Crystal record: BiSbS2Te (Cm)

BiSbS2Te was derived from Bi2S2Te (R3m; itself a constructed crystal) by replacing 50% of the Bi by Sb in an ordered pattern.

Method
We optimised the atoms and lattice with plane-wave rVV10 in our DFT code, keeping the symmetry. For comparison we relaxed it with the hybrid HSE06+D3(BJ) (our DFT code).

Computing times, on virtual CPUs of a shared AMD EPYC server
Method | k-points | One run
rVV10 (our DFT code) | 6×4×6 | 89 s on 1 CPU
r2SCAN+D3(BJ) (our DFT code) | 6×4×6 | 73 s on 1 CPU
r2SCAN0 (our DFT code) | 4×2×4 | 2.2 min on 2 CPUs
HSE06+D3(BJ) (our DFT code) | 4×2×4 | 70 s on 2 CPUs
One run is the wall time to compute the 10-atom cell from scratch, at fixed geometry with those k-points, plus any analysis of its bands, orbitals and charges, which differs between methods. Semilocal runs correct the energies, forces and stresses of HSE06+D3(BJ) (our DFT code) for a coarse k-mesh, and a single run's time leaves them out.

Spin-orbit coupling is left out of the properties listed below, though the crystal holds Bi, Sb and Te. The formation energy's elemental references include the S8 molecule. HSE06+D3(BJ) (our DFT code): In tests on layered crystals, this functional made a layer's own lattice about 1% too small, and put the layers about 3% too close. The HSE06+D3(BJ) k-mesh is coarse, which can put its gap about 0.05 eV off. The geometry comes from the rVV10 functional, which tends to make lattice constants too large, by up to about 3%.

Structure
data_BiSbS2Te
_symmetry_space_group_name_H-M 'Cm'
_symmetry_Int_Tables_number 8
_cell_length_a 19.287
_cell_length_b 4.16
_cell_length_c 7.219
_cell_angle_alpha 90
_cell_angle_beta 97.16
_cell_angle_gamma 90
loop_
_atom_site_label
_atom_site_fract_x
_atom_site_fract_y
_atom_site_fract_z
S1 0.0908 0 0.7049
S2 0.59 0 0.1916
S3 0.2558 0 0.1005
S4 0.7549 0 0.5711
Te1 0.8981 0 0.2946
Te2 0.3984 0 0.8048
Sb1 0.9931 0 0.999
Bi1 0.4946 0 0.497
Bi2 0.6812 0 0.8947
Sb2 0.1833 0 0.3888

Stability
At 0 K, rVV10 finds a vibration that is very soft or unstable, though local-orbital LDA in the program CP2K finds no imaginary vibration at the zone centre.

Properties
Method | Band gap (eV) | Formation energy (eV/atom) | Volume per atom (Å³)
rVV10 | 0.51 | −0.349 | 28.73
HSE06+D3(BJ) | 0.76 | −0.340 | 26.15

In rVV10 the gap is nearly direct in this ordered cell. r2SCAN0 typically makes a semiconductor's gap 0.7 eV too wide. The hybrid r2SCAN0 in our DFT code disagrees on the band gap, giving 1.38 eV.